Relaxed structures from a DFT study of a free-standing (100) film of 5 cation layers cut from polar orthorhombic (Pca21) Hf0.5Zr0.5O2; polar axis c, Hf and Zr in alternate planes, bare

They can include metastable forms, forms that only their symmetry keeps from distorting, and reference structures, such as a clean host or a free molecule. Many lattices were held, and may come from another functional. Learned potentials proposed many of the starting structures, and made any amorphous part.

A film (5 Hf, 20 O and 5 Zr atoms), relaxed in r2SCAN+rVV10:
30
Lattice="5.0387 0 0 0 5.0614 0 0 0 26.6" pbc="T T F"
O 2.478 2.478 6.98
O 5.017 0.122 7.115
Zr 1.274 3.791 7.869
Hf 3.726 1.303 8.08
O 4.84 2.831 8.758
O 2.414 5.04 8.998
O 2.435 2.497 9.591
O 4.82 0.373 9.83
Zr 3.741 3.785 10.5
Hf 1.327 1.25 10.782
O 0.29 2.932 11.399
O 2.662 5.041 11.758
O 2.663 2.492 12.197
O 0.265 0.416 12.496
Zr 1.318 3.764 13.149
Hf 3.706 1.218 13.442
O 4.762 2.914 14.05
O 2.38 5.021 14.42
O 2.394 2.464 14.863
O 4.793 0.37 15.136
Zr 3.754 3.748 15.813
Hf 1.334 1.189 16.086
O 0.219 2.793 16.74
O 2.642 4.995 17.019
O 2.598 2.429 17.614
O 0.198 0.206 17.78
Zr 1.287 3.743 18.555
Hf 3.739 1.149 18.656
O 4.997 2.544 19.451
O 2.554 4.953 19.62
